Relaxed structures from a DFT study of these cases:
- interstitial H in V2N (P-31m)
- a neutral N vacancy in V2N (P-31m); the lowest of the inequivalent N sites
- H trapped at a vacancy of N in V2N (P-31m); the lowest of the inequivalent N sites
- a neutral V vacancy in V2N (P-31m)
- H trapped at a vacancy of V in V2N (P-31m)
- H migration by the interstitial mechanism in V2N (P-31m)

They can include metastable forms, forms that only their symmetry keeps from distorting, and reference structures, such as a clean host or a free molecule. Many lattices were held, and may come from another functional. Learned potentials proposed many of the starting structures, and made any amorphous part.

A perfect crystal (V2N), loosely relaxed in PBEsol with the lattice free:
{"group": "P-31m", "cell": {"a": 4.853, "c": 4.493}, "sites": [["N", "1a", 0, 0, 0], ["N", "2d", "1/3", "2/3", 0.5], ["V", "6k", 0, 0.3357, 0.247]]}

A perfect crystal (V2N), loosely relaxed in RPBE with the lattice free:
{"group": "P-31m", "cell": {"a": 4.935, "c": 4.569}, "sites": [["N", "1a", 0, 0, 0], ["N", "2d", "1/3", "2/3", 0.5], ["V", "6k", 0, 0.3359, 0.2468]]}

A perfect crystal (V2N), loosely relaxed in r2SCAN+rVV10 with the lattice free:
{"group": "P-31m", "cell": {"a": 4.873, "c": 4.512}, "sites": [["N", "1a", 0, 0, 0], ["N", "2d", "1/3", "2/3", 0.5], ["V", "6k", 0, 0.3372, 0.2451]]}

A perfect crystal (V2N), loosely relaxed in r2SCAN with the lattice free:
{"group": "P-31m", "cell": {"a": 4.888, "c": 4.525}, "sites": [["N", "1a", 0, 0, 0], ["N", "2d", "1/3", "2/3", 0.5], ["V", "6k", 0, 0.3374, 0.2449]]}

A supercell (1 H, 36 N and 72 V atoms), relaxed in r2SCAN:
109
Lattice="-4.8884 8.4669 4.5249 4.8884 8.4669 -4.5249 -9.7768 0 -4.5249" pbc="T T T"
V -5.71 7.044 -7.945
V -3.246 8.467 -7.945
V -5.711 9.889 -7.946
N -4.889 5.644 -6.787
N -7.332 7.055 -6.786
N -2.444 7.056 -6.788
H -4.887 8.466 -6.786
N -4.89 11.288 -6.786
V -6.507 5.663 -5.625
V -4.068 7.045 -5.631
V -6.531 8.466 -5.628
V -1.653 8.466 -5.625
V -4.068 9.888 -5.63
V -6.507 11.27 -5.625
N -7.333 4.233 -4.523
N -2.447 4.236 -4.523
N -9.775 8.466 -4.522
N -4.889 8.466 -4.481
N -0.001 8.466 -4.523
N -7.333 12.7 -4.523
N -2.447 12.697 -4.523
V -5.718 1.429 -3.42
V -8.159 2.803 -3.421
V -3.272 2.805 -3.417
V -10.571 4.23 -3.417
V -5.684 4.231 -3.414
V -0.794 4.235 -3.417
V -8.159 5.66 -3.413
V -3.268 5.659 -3.409
V 1.62 5.665 -3.418
V -10.601 7.036 -3.417
V -5.716 7.031 -3.412
V -0.823 7.037 -3.414
V -8.13 8.466 -3.411
V -3.232 8.466 -3.412
V 1.651 8.466 -3.421
V -10.601 9.897 -3.417
V -5.717 9.902 -3.412
V -0.823 9.896 -3.414
V -8.159 11.274 -3.413
V -3.268 11.273 -3.41
V 1.62 11.268 -3.418
V -10.57 12.703 -3.418
V -5.684 12.702 -3.414
V -0.795 12.698 -3.417
V -8.159 14.13 -3.421
V -3.272 14.128 -3.417
V -5.717 15.505 -3.418
N -7.333 1.411 -2.263
N -2.448 1.411 -2.264
N -4.893 2.819 -2.262
N 0 2.825 -2.264
N -9.778 5.639 -2.261
N -4.889 5.642 -2.257
N 0.003 5.646 -2.261
N -7.334 7.054 -2.259
N -2.443 7.055 -2.258
N -7.334 9.879 -2.259
N -2.443 9.878 -2.258
N 2.444 9.879 -2.261
N -9.778 11.293 -2.261
N -4.89 11.291 -2.258
N 0.003 11.287 -2.261
N -4.893 14.114 -2.261
V -4.067 1.429 -1.107
V -6.511 2.801 -1.105
V -1.621 2.805 -1.112
V -8.984 4.229 -1.106
V -4.096 4.23 -1.107
V 0.794 4.235 -1.107
V -11.395 5.66 -1.107
V -6.51 5.66 -1.103
V -1.618 5.661 -1.107
V -8.953 7.036 -1.107
V -4.063 7.035 -1.102
V 0.828 7.039 -1.105
V -11.425 8.466 -1.113
V -6.54 8.466 -1.104
V -1.649 8.466 -1.103
V -8.954 9.897 -1.107
V -4.063 9.897 -1.103
V 0.827 9.894 -1.106
V -11.394 11.272 -1.106
V -6.51 11.273 -1.103
V -1.618 11.271 -1.107
V -8.984 12.704 -1.106
V -4.096 12.702 -1.107
V 0.794 12.697 -1.107
V -6.511 14.132 -1.106
V -1.621 14.127 -1.113
V -4.067 15.504 -1.107
N -2.444 4.231 -0.001
N -9.78 8.466 -0.002
N -4.89 8.466 0.002
N -2.444 12.702 -0.001
V -3.27 5.661 1.104
V -5.715 7.036 1.108
V -8.13 8.467 1.105
V -3.238 8.466 1.107
V -5.715 9.897 1.108
V -3.269 11.272 1.105
N -4.888 5.641 2.26
N -7.337 7.055 2.26
N -2.443 7.053 2.26
N -2.443 9.88 2.26
V -4.061 7.032 3.413
V -6.546 8.466 3.413
V -4.061 9.901 3.412
N -4.889 8.466 4.482

A supercell (1 H, 36 N and 72 V atoms), relaxed in r2SCAN:
109
Lattice="-4.8884 8.4669 4.5249 4.8884 8.4669 -4.5249 -9.7768 0 -4.5249" pbc="T T T"
V -5.717 9.892 -7.951
V -5.714 7.037 -7.943
V -3.236 8.465 -7.945
N -4.887 5.646 -6.787
N -7.332 7.058 -6.785
N -2.443 7.057 -6.787
V -6.505 5.666 -5.63
V -4.062 7.04 -5.633
V -6.54 8.471 -5.633
V -1.651 8.468 -5.631
V -4.071 9.889 -5.648
V -6.511 11.283 -5.648
N -7.33 4.236 -4.527
N -2.447 4.236 -4.521
N -9.776 8.468 -4.524
N -4.889 8.466 -4.525
N -0.001 8.468 -4.523
H -4.886 11.29 -4.524
N -7.334 12.702 -4.523
V -5.713 1.429 -3.418
V -8.152 2.804 -3.425
V -3.271 2.805 -3.415
V -10.572 4.239 -3.427
V -5.681 4.234 -3.417
V -0.795 4.235 -3.415
V -8.157 5.665 -3.419
V -3.272 5.665 -3.417
V 1.62 5.665 -3.416
V -10.602 7.04 -3.417
V -5.715 7.038 -3.42
V -0.826 7.038 -3.417
V -8.126 8.468 -3.417
V -3.236 8.471 -3.418
V 1.649 8.467 -3.416
V -10.601 9.897 -3.418
V -5.706 9.889 -3.4
V -0.826 9.896 -3.415
V -8.155 11.269 -3.416
V -3.265 11.284 -3.4
V 1.616 11.271 -3.421
V -10.567 12.702 -3.419
V -5.694 12.697 -3.4
V -0.794 12.7 -3.418
V -8.156 14.13 -3.416
V -3.273 14.129 -3.417
V -5.713 15.504 -3.418
N -7.332 1.411 -2.267
N -2.446 1.411 -2.262
N -9.777 2.824 -2.305
N -4.891 2.822 -2.26
N 0 2.823 -2.262
N -9.777 5.646 -2.267
N -4.89 5.647 -2.262
N 0 5.646 -2.262
N -12.22 7.054 -2.26
N -7.333 7.057 -2.262
N -2.446 7.059 -2.264
N -12.22 9.879 -2.262
N -7.332 9.877 -2.257
N -2.444 9.878 -2.257
N 2.443 9.879 -2.267
N -9.775 11.29 -2.263
N 0 11.29 -2.262
N -4.889 14.113 -2.257
N 0 14.11 -2.262
N -4.888 11.29 -2.219
V -4.064 1.431 -1.104
V -6.51 2.803 -1.107
V -1.62 2.805 -1.11
V -8.971 4.233 -1.125
V -4.097 4.235 -1.108
V 0.794 4.235 -1.107
V -11.392 5.663 -1.106
V -6.509 5.664 -1.106
V -1.62 5.665 -1.11
V -8.952 7.038 -1.109
V -4.063 7.037 -1.106
V 0.826 7.039 -1.106
V -11.428 8.467 -1.107
V -6.541 8.466 -1.103
V -1.649 8.467 -1.106
V -8.953 9.896 -1.108
V -4.06 9.893 -1.097
V 0.825 9.896 -1.107
V -11.394 11.271 -1.108
V -6.513 11.271 -1.097
V -1.617 11.272 -1.105
V -8.984 12.701 -1.106
V -4.092 12.706 -1.099
V 0.793 12.7 -1.104
V -6.508 14.132 -1.103
V -1.618 14.132 -1.107
V -4.063 15.506 -1.105
N -7.332 4.235 0.001
N -2.447 4.236 -0.003
N -9.777 8.466 0
N -4.889 8.464 0.004
N -2.441 12.702 0.003
V -3.27 5.664 1.107
V -5.714 7.035 1.109
V -8.126 8.467 1.106
V -3.237 8.466 1.111
V -5.714 9.895 1.111
V -3.269 11.271 1.109
N -7.334 7.055 2.262
V -4.063 7.036 3.419
V -6.54 8.466 3.416
V -4.063 9.895 3.416
N -4.888 8.464 4.523

A supercell (35 N and 72 V atoms), relaxed in r2SCAN:
107
Lattice="-4.8884 8.4669 4.5249 4.8884 8.4669 -4.5249 -9.7768 0 -4.5249" pbc="T T T"
V -5.709 7.037 -7.95
V -3.236 8.466 -7.936
V -5.714 9.902 -7.946
N -4.889 5.644 -6.788
N -2.444 7.055 -6.781
V -6.508 5.661 -5.632
V -4.066 7.036 -5.628
V -6.544 8.467 -5.634
V -1.653 8.468 -5.626
V -4.069 9.898 -5.638
V -6.512 11.279 -5.634
N -7.334 4.234 -4.523
N -4.893 8.468 -4.526
N 0.002 8.468 -4.524
N -7.338 12.709 -4.522
V -5.718 1.425 -3.424
V -8.158 2.807 -3.414
V -3.272 2.799 -3.418
V -10.569 4.25 -3.42
V -5.685 4.234 -3.415
V -0.796 4.227 -3.413
V -8.166 5.665 -3.418
V -3.273 5.662 -3.423
V 1.618 5.661 -3.418
V -5.72 7.04 -3.414
V -0.824 7.036 -3.421
V -10.619 7.054 -3.396
V -8.139 8.465 -3.414
V -3.238 8.468 -3.424
V 1.654 8.466 -3.416
V -10.62 9.89 -3.42
V -5.717 9.899 -3.419
V -0.821 9.898 -3.412
V -8.165 11.267 -3.419
V -3.269 11.271 -3.417
V 1.621 11.279 -3.416
V -10.574 12.699 -3.416
V -5.686 12.704 -3.423
V -0.79 12.704 -3.42
V -8.16 14.13 -3.41
V -3.268 14.126 -3.414
V -5.715 15.501 -3.413
N -7.333 1.41 -2.263
N -9.783 2.829 -2.264
N -4.889 2.821 -2.262
N -4.889 5.645 -2.262
N -0.001 5.644 -2.262
N -9.793 5.652 -2.262
N -7.342 7.057 -2.26
N -2.446 7.055 -2.269
N 2.443 7.055 -2.263
N -7.338 9.874 -2.262
N -2.446 9.877 -2.262
N 2.443 9.883 -2.263
N -9.782 11.281 -2.264
N -4.89 11.288 -2.262
N 0.005 11.296 -2.261
N -4.89 14.112 -2.263
V -4.061 1.433 -1.106
V -6.51 2.805 -1.108
V -1.614 2.801 -1.106
V -8.99 4.238 -1.105
V -4.093 4.237 -1.103
V 0.796 4.233 -1.109
V -11.418 5.666 -1.125
V -6.511 5.659 -1.111
V -1.618 5.664 -1.115
V -8.966 7.027 -1.107
V -4.063 7.035 -1.112
V 0.819 7.037 -1.1
V -11.42 8.448 -1.128
V -6.545 8.463 -1.103
V -1.653 8.467 -1.114
V -8.959 9.888 -1.11
V -4.061 9.892 -1.1
V 0.823 9.902 -1.104
V -11.397 11.265 -1.104
V -6.506 11.267 -1.107
V -1.621 11.274 -1.111
V -8.983 12.694 -1.112
V -4.094 12.701 -1.11
V 0.79 12.717 -1.105
V -6.506 14.129 -1.102
V -1.613 14.131 -1.107
V -4.059 15.508 -1.111
N -7.334 4.233 0
N -2.441 4.242 -0.003
N -14.655 8.465 0.001
N -9.784 8.458 0.001
N -4.883 8.458 -0.001
N -0.012 8.465 -0.001
N -7.334 12.696 0
N -2.445 12.7 -0.001
V -3.25 5.665 1.124
V -5.701 7.026 1.106
V -3.248 8.448 1.129
V -8.121 8.463 1.104
V -5.708 9.887 1.111
V -3.27 11.264 1.104
N -4.875 5.651 2.261
N -7.325 7.056 2.26
N -7.329 9.874 2.262
N -2.445 9.864 2.263
N -4.885 11.281 2.265
V -4.049 7.054 3.395
V -6.528 8.464 3.414
V -4.047 9.89 3.42

A supercell (35 N and 72 V atoms), relaxed in r2SCAN:
107
Lattice="-4.8884 8.4669 4.5249 4.8884 8.4669 -4.5249 -9.7768 0 -4.5249" pbc="T T T"
V -5.726 7.019 -7.981
V -3.217 8.466 -7.981
V -5.725 9.916 -7.981
N -4.891 5.657 -6.798
N -2.454 7.064 -6.798
V -6.507 5.665 -5.635
V -4.063 7.036 -5.632
V -6.542 8.467 -5.631
V -1.654 8.467 -5.635
V -4.063 9.897 -5.632
V -6.507 11.268 -5.634
N -7.332 4.236 -4.521
N -2.445 4.234 -4.525
N -4.889 8.467 -4.526
N -0.003 8.467 -4.521
N -7.332 12.698 -4.52
V -5.714 1.431 -3.421
V -8.155 2.811 -3.406
V -3.267 2.804 -3.413
V -10.571 4.235 -3.42
V -5.679 4.234 -3.417
V -0.796 4.231 -3.413
V -8.16 5.667 -3.417
V -3.272 5.665 -3.423
V 1.617 5.663 -3.421
V -10.605 7.041 -3.413
V -5.715 7.037 -3.418
V -0.829 7.035 -3.417
V -8.124 8.467 -3.423
V -3.238 8.467 -3.419
V 1.642 8.467 -3.406
V -10.605 9.894 -3.413
V -5.715 9.898 -3.419
V -0.829 9.9 -3.418
V -8.16 11.267 -3.417
V -3.271 11.269 -3.423
V 1.617 11.272 -3.42
V -10.571 12.7 -3.42
V -5.679 12.7 -3.417
V -0.796 12.704 -3.413
V -8.155 14.124 -3.406
V -3.267 14.13 -3.414
V -5.713 15.504 -3.42
N -7.342 1.404 -2.273
N -2.436 1.404 -2.253
N -9.78 2.81 -2.273
N -4.889 2.823 -2.263
N 0.001 2.811 -2.252
N -9.777 5.645 -2.263
N -4.889 5.646 -2.263
N -0.001 5.645 -2.263
N -7.333 7.056 -2.263
N -2.446 7.056 -2.263
N 2.455 7.06 -2.273
N -7.333 9.878 -2.263
N -2.446 9.878 -2.263
N 2.455 9.874 -2.273
N -9.777 11.289 -2.262
N -4.889 11.289 -2.263
N -0.001 11.289 -2.262
N -4.889 14.111 -2.262
V -4.065 1.43 -1.106
V -6.511 2.804 -1.111
V -1.624 2.811 -1.119
V -8.983 4.231 -1.112
V -4.1 4.234 -1.108
V 0.793 4.235 -1.105
V -11.396 5.662 -1.105
V -6.507 5.665 -1.102
V -1.619 5.667 -1.108
V -8.949 7.034 -1.108
V -4.064 7.037 -1.107
V 0.826 7.04 -1.111
V -11.421 8.467 -1.119
V -6.54 8.467 -1.107
V -1.654 8.467 -1.103
V -8.949 9.899 -1.108
V -4.064 9.896 -1.108
V 0.826 9.894 -1.112
V -11.395 11.271 -1.104
V -6.507 11.268 -1.102
V -1.618 11.267 -1.108
V -8.983 12.703 -1.112
V -4.1 12.7 -1.108
V 0.793 12.699 -1.105
V -6.511 14.13 -1.112
V -1.624 14.123 -1.119
V -4.064 15.503 -1.104
N -7.333 4.234 -0.001
N -2.447 4.236 -0.005
N -9.774 8.467 -0.005
N -4.889 8.467 0.001
N -0.001 8.467 0
N -2.446 12.698 -0.005
V -3.272 5.665 1.109
V -5.715 7.036 1.106
V -8.124 8.467 1.11
V -3.237 8.467 1.106
V -5.716 9.898 1.105
V -3.271 11.27 1.11
N -4.887 5.656 2.272
N -7.324 7.064 2.272
N -2.456 7.06 2.272
N -2.456 9.874 2.273
V -4.052 7.018 3.455
V -6.562 8.467 3.456
V -4.052 9.915 3.456

A supercell (1 H, 35 N and 72 V atoms), relaxed in r2SCAN:
108
Lattice="-4.8884 8.4669 4.5249 4.8884 8.4669 -4.5249 -9.7768 0 -4.5249" pbc="T T T"
V -5.709 7.036 -7.95
V -3.237 8.466 -7.938
V -5.714 9.902 -7.945
N -4.889 5.644 -6.788
N -2.444 7.055 -6.783
V -6.507 5.662 -5.631
V -4.065 7.036 -5.63
V -6.542 8.467 -5.633
V -1.651 8.467 -5.627
V -4.067 9.897 -5.636
V -6.509 11.277 -5.633
N -9.769 0 -4.522
N -7.331 4.233 -4.523
N -4.891 8.467 -4.525
N 0.002 8.467 -4.523
N -7.338 12.705 -4.521
N -2.445 12.698 -4.524
V -5.716 1.425 -3.425
V -8.156 2.806 -3.413
V -3.27 2.8 -3.417
V -10.571 4.245 -3.418
V -5.682 4.233 -3.415
V -0.794 4.228 -3.413
V -8.16 5.661 -3.417
V -3.271 5.661 -3.421
V 1.618 5.662 -3.418
V -10.604 7.045 -3.402
V -5.717 7.038 -3.415
V -0.824 7.035 -3.419
V -8.135 8.464 -3.414
V -3.237 8.467 -3.422
V 1.654 8.466 -3.416
V -10.613 9.888 -3.417
V -5.717 9.898 -3.419
V -0.822 9.897 -3.413
V -8.164 11.267 -3.418
V -3.27 11.27 -3.417
V 1.62 11.276 -3.416
V -10.573 12.7 -3.416
V -5.685 12.703 -3.423
V -0.794 12.702 -3.418
V -8.159 14.13 -3.412
V -3.268 14.125 -3.414
V -5.715 15.5 -3.415
N -7.332 1.409 -2.263
N -9.781 2.827 -2.263
N -4.887 2.82 -2.262
N -9.784 5.647 -2.262
N -4.888 5.645 -2.261
N 0 5.644 -2.261
N -7.338 7.056 -2.261
N -2.445 7.055 -2.266
N 2.444 7.055 -2.262
N -7.337 9.874 -2.262
N -2.445 9.876 -2.261
N 2.444 9.882 -2.262
N -9.78 11.283 -2.263
N -4.89 11.287 -2.262
N 0.004 11.293 -2.261
N -4.89 14.111 -2.263
V -4.06 1.432 -1.104
V -6.508 2.803 -1.107
V -1.613 2.8 -1.106
V -8.984 4.235 -1.106
V -4.092 4.237 -1.101
V 0.796 4.233 -1.108
V -11.403 5.66 -1.118
V -6.509 5.658 -1.11
V -1.617 5.664 -1.111
V -8.963 7.032 -1.108
V -4.062 7.034 -1.109
V 0.82 7.036 -1.099
V -11.421 8.461 -1.121
V -6.545 8.463 -1.103
V -1.652 8.467 -1.111
V -8.957 9.89 -1.11
V -4.061 9.892 -1.099
V 0.825 9.902 -1.104
V -11.397 11.269 -1.104
V -6.507 11.267 -1.106
V -1.622 11.273 -1.111
V -8.983 12.695 -1.111
V -4.095 12.7 -1.109
V 0.794 12.712 -1.106
V -6.506 14.128 -1.103
V -1.617 14.128 -1.108
V -4.06 15.506 -1.109
N -2.439 4.239 -0.003
N -9.78 8.459 0.003
N -4.886 8.459 -0.002
N -0.008 8.467 -0.002
N -7.333 12.697 0.001
N -2.446 12.7 -0.001
V -3.263 5.659 1.119
V -5.702 7.031 1.109
V -8.12 8.463 1.104
V -3.245 8.461 1.122
V -5.708 9.89 1.112
V -3.268 11.268 1.105
N -4.883 5.646 2.262
N -7.327 7.056 2.261
H -2.445 7.053 2.263
N -7.329 9.874 2.263
N -2.444 9.872 2.263
N -4.885 11.283 2.264
V -4.062 7.045 3.403
V -6.531 8.464 3.415
V -4.052 9.888 3.418

A supercell (1 H, 35 N and 72 V atoms), relaxed in r2SCAN:
108
Lattice="-4.8884 8.4669 4.5249 4.8884 8.4669 -4.5249 -9.7768 0 -4.5249" pbc="T T T"
V -5.728 7.013 -7.968
V -3.211 8.466 -7.967
V -5.728 9.921 -7.968
N -4.889 5.652 -6.793
N -2.451 7.06 -6.793
N -7.326 9.874 -6.792
N -2.451 9.873 -6.793
N -4.889 11.281 -6.792
V -6.506 5.664 -5.633
V -4.062 7.035 -5.631
V -6.541 8.466 -5.63
V -1.653 8.466 -5.633
V -4.062 9.897 -5.63
V -6.506 11.268 -5.631
N -7.332 4.234 -4.52
N -2.444 4.233 -4.525
N -4.888 8.466 -4.525
N -0.001 8.466 -4.52
N -7.332 12.699 -4.52
V -5.712 1.43 -3.42
V -8.153 2.812 -3.404
V -3.267 2.805 -3.414
V -10.571 4.235 -3.419
V -5.679 4.234 -3.416
V -0.796 4.232 -3.414
V -8.159 5.666 -3.416
V -3.271 5.665 -3.422
V 1.617 5.662 -3.42
V -10.602 7.04 -3.414
V -5.714 7.036 -3.418
V -0.828 7.035 -3.416
V -8.123 8.466 -3.422
V -3.237 8.466 -3.418
V 1.641 8.467 -3.404
V -10.603 9.894 -3.414
V -5.714 9.897 -3.419
V -0.828 9.899 -3.416
V -8.159 11.267 -3.416
V -3.271 11.268 -3.422
V 1.618 11.272 -3.419
V -10.571 12.698 -3.419
V -5.679 12.699 -3.416
V -0.796 12.701 -3.414
V -8.154 14.122 -3.404
V -3.267 14.129 -3.414
V -5.712 15.504 -3.419
N -2.438 1.406 -2.257
N -4.888 2.822 -2.262
N 0.001 2.814 -2.257
N -9.777 5.644 -2.262
N -4.888 5.645 -2.262
N 0 5.644 -2.262
N -7.331 7.056 -2.262
N -2.445 7.056 -2.262
N 2.451 7.059 -2.268
N -7.331 9.877 -2.262
N -2.445 9.877 -2.262
N -9.777 11.288 -2.262
N -4.888 11.287 -2.262
N 0 11.289 -2.262
N -4.888 14.111 -2.262
V -4.065 1.429 -1.105
V -6.509 2.804 -1.11
V -1.623 2.811 -1.119
V -8.982 4.231 -1.11
V -4.098 4.234 -1.109
V 0.794 4.234 -1.105
V -11.395 5.661 -1.105
V -6.506 5.665 -1.102
V -1.618 5.666 -1.109
V -8.949 7.034 -1.108
V -4.062 7.036 -1.106
V 0.826 7.039 -1.11
V -11.419 8.466 -1.119
V -6.539 8.466 -1.107
V -1.653 8.466 -1.102
V -8.949 9.898 -1.109
V -4.063 9.896 -1.107
V 0.825 9.894 -1.11
V -11.394 11.271 -1.104
V -6.505 11.267 -1.102
V -1.618 11.266 -1.108
V -8.982 12.701 -1.11
V -4.098 12.699 -1.109
V 0.794 12.698 -1.105
V -6.509 14.129 -1.11
V -1.623 14.122 -1.119
V -4.064 15.503 -1.104
H 0 0.001 -0.001
N -7.333 4.233 0
N -2.445 4.234 -0.004
N -9.775 8.466 -0.005
N -4.888 8.466 0.001
N 0 8.466 0.001
N -2.445 12.698 -0.004
V -3.271 5.665 1.108
V -5.715 7.035 1.105
V -8.124 8.467 1.108
V -3.236 8.466 1.106
V -5.715 9.898 1.105
V -3.27 11.269 1.109
N -4.888 5.652 2.268
N -7.326 7.06 2.268
N -2.451 7.059 2.269
N -2.451 9.874 2.269
V -4.048 7.013 3.443
V -6.566 8.467 3.443
V -4.048 9.919 3.443

A supercell (36 N and 71 V atoms), relaxed in r2SCAN:
107
Lattice="-4.8884 8.4669 4.5249 4.8884 8.4669 -4.5249 -9.7768 0 -4.5249" pbc="T T T"
V -5.683 7.043 -7.993
V -3.259 8.442 -7.995
V -5.727 9.917 -7.932
N -4.897 5.648 -6.782
N -2.444 7.065 -6.783
N -7.336 9.889 -6.781
N -4.896 11.297 -6.782
V -6.504 5.658 -5.638
V -4.063 7.036 -5.624
V -6.538 8.468 -5.643
V -1.649 8.461 -5.638
V -4.066 9.895 -5.644
V -6.525 11.302 -5.627
N -7.369 12.762 -4.553
N -7.335 4.231 -4.527
N -4.892 8.472 -4.527
N 0.001 8.467 -4.527
N -2.449 12.696 -4.529
V -5.712 1.429 -3.42
V -8.163 2.796 -3.418
V -3.272 2.799 -3.416
V -10.574 4.239 -3.421
V -5.688 4.234 -3.417
V -0.788 4.232 -3.417
V -8.153 5.663 -3.414
V -3.27 5.663 -3.423
V 1.618 5.661 -3.42
V -10.576 7.026 -3.43
V -5.715 7.041 -3.418
V -0.825 7.042 -3.417
V -8.126 8.471 -3.418
V -3.241 8.47 -3.418
V 1.659 8.467 -3.418
V -10.609 9.896 -3.417
V -5.72 9.906 -3.427
V -0.828 9.892 -3.413
V -8.166 11.282 -3.431
V -3.274 11.272 -3.417
V 1.615 11.277 -3.421
V -10.575 12.704 -3.42
V -5.688 12.712 -3.43
V -0.798 12.671 -3.43
V -3.267 14.135 -3.417
V -5.714 15.51 -3.42
V -8.128 14.077 -3.306
N -7.346 1.393 -2.283
N -2.443 1.411 -2.26
N -4.891 2.827 -2.261
N -0.002 2.821 -2.26
N -9.768 5.644 -2.259
N -4.891 5.644 -2.268
N -0.004 5.648 -2.261
N -7.33 7.06 -2.261
N -2.444 7.057 -2.268
N 2.465 7.058 -2.282
N -7.332 9.884 -2.268
N -2.45 9.877 -2.261
N -9.782 11.287 -2.265
N -4.894 11.291 -2.267
N -0.005 11.282 -2.259
N -4.885 14.115 -2.264
V -4.064 1.433 -1.104
V -6.516 2.798 -1.118
V -1.623 2.809 -1.106
V -8.989 4.229 -1.107
V -4.103 4.239 -1.097
V 0.789 4.235 -1.105
V -11.396 5.715 -1.14
V -6.51 5.66 -1.108
V -1.621 5.673 -1.097
V -8.94 7.044 -1.102
V -4.065 7.039 -1.123
V 0.834 7.041 -1.117
V -11.444 8.45 -1.108
V -6.535 8.468 -1.105
V -1.647 8.466 -1.108
V -8.954 9.89 -1.115
V -4.068 9.893 -1.105
V 0.831 9.899 -1.106
V -11.396 11.261 -1.104
V -6.506 11.267 -1.11
V -1.632 11.263 -1.101
V -8.975 12.691 -1.11
V -4.09 12.699 -1.114
V 0.747 12.727 -1.138
V -6.505 14.117 -1.111
V -1.599 14.132 -1.11
V -4.055 15.499 -1.103
N -2.454 4.25 0.006
N -9.774 8.471 0
N -4.88 8.45 0.008
N 0.005 8.468 -0.004
N -7.331 12.695 0.003
N -2.45 12.699 0.001
V -5.7 6.986 1.097
V -3.201 8.429 1.098
V -8.117 8.465 1.114
V -5.703 9.877 1.118
V -3.273 11.262 1.114
V -3.275 5.671 1.163
N -4.9 5.648 2.259
N -7.308 7.062 2.272
N -2.443 7.067 2.259
N -2.464 9.859 2.273
V -6.522 8.477 3.435
V -4.082 9.885 3.435
N -4.884 8.457 4.505

A supercell (1 H, 36 N and 71 V atoms), relaxed in r2SCAN:
108
Lattice="-4.8884 8.4669 4.5249 4.8884 8.4669 -4.5249 -9.7768 0 -4.5249" pbc="T T T"
V -5.681 7.041 -7.986
V -3.269 8.445 -7.971
V -5.72 9.915 -7.93
N -4.888 5.647 -6.78
N -7.307 7.057 -6.808
N -7.332 9.888 -6.782
N -2.454 9.862 -6.799
N -2.442 7.064 -6.739
V -6.503 5.657 -5.639
V -4.064 7.034 -5.614
V -6.535 8.468 -5.641
V -1.643 8.468 -5.628
V -4.063 9.9 -5.637
V -6.522 11.303 -5.63
N -7.329 4.229 -4.526
N -9.764 8.47 -4.531
N -4.89 8.472 -4.524
N 0.006 8.466 -4.523
N -2.447 12.698 -4.526
N -7.361 12.751 -4.55
H -7.312 15.482 -4.515
V -5.714 1.423 -3.417
V -8.159 2.795 -3.418
V -3.27 2.794 -3.416
V -10.569 4.235 -3.424
V -5.681 4.233 -3.417
V -0.785 4.228 -3.414
V -8.145 5.66 -3.414
V -3.267 5.661 -3.42
V 1.622 5.658 -3.418
V -10.565 7.023 -3.441
V -5.712 7.041 -3.415
V -0.82 7.04 -3.413
V -8.12 8.47 -3.418
V -3.24 8.469 -3.414
V 1.662 8.467 -3.418
V -10.602 9.898 -3.419
V -5.718 9.904 -3.424
V -0.826 9.891 -3.41
V -8.16 11.284 -3.429
V -3.272 11.271 -3.417
V 1.617 11.273 -3.422
V -10.566 12.706 -3.423
V -5.682 12.712 -3.427
V -0.795 12.672 -3.429
V -3.266 14.136 -3.416
V -5.72 15.51 -3.413
V -8.123 14.087 -3.319
N -2.441 1.408 -2.259
N -9.78 2.831 -2.256
N -4.889 2.824 -2.262
N -9.762 5.642 -2.267
N -4.888 5.642 -2.266
N 0.001 5.645 -2.26
N -7.327 7.059 -2.259
N -2.44 7.056 -2.266
N -7.331 9.883 -2.266
N -2.448 9.877 -2.259
N -9.778 11.288 -2.265
N -4.891 11.292 -2.266
N -0.002 11.281 -2.259
N -4.885 14.117 -2.26
V -11.397 5.702 -1.153
V -4.062 1.433 -1.103
V -6.514 2.802 -1.116
V -1.618 2.804 -1.106
V -8.988 4.232 -1.103
V -4.101 4.236 -1.097
V 0.795 4.232 -1.105
V -6.507 5.66 -1.104
V -1.616 5.669 -1.098
V -8.939 7.041 -1.105
V -4.062 7.036 -1.12
V 0.839 7.043 -1.121
V -11.43 8.449 -1.13
V -6.533 8.469 -1.103
V -1.643 8.467 -1.107
V -8.954 9.888 -1.115
V -4.066 9.893 -1.105
V 0.836 9.901 -1.105
V -11.393 11.259 -1.104
V -6.503 11.266 -1.108
V -1.628 11.264 -1.102
V -8.977 12.689 -1.104
V -4.085 12.698 -1.114
V 0.753 12.727 -1.141
V -6.502 14.113 -1.102
V -1.592 14.134 -1.108
V -4.052 15.498 -1.103
N -2.45 4.244 0.003
N -4.879 8.45 0.009
N -9.773 8.468 0
N -7.328 12.691 0.008
N -2.444 12.7 0.001
V -5.699 6.987 1.098
V -3.197 8.435 1.085
V -8.121 8.463 1.116
V -5.701 9.876 1.12
V -3.268 11.264 1.115
V -3.272 5.663 1.158
N -2.423 7.064 2.207
N -4.895 5.649 2.257
N -7.306 7.062 2.274
N -2.458 9.859 2.268
N -4.884 11.283 2.268
V -6.521 8.475 3.438
V -4.073 9.879 3.436
N -4.891 8.465 4.515
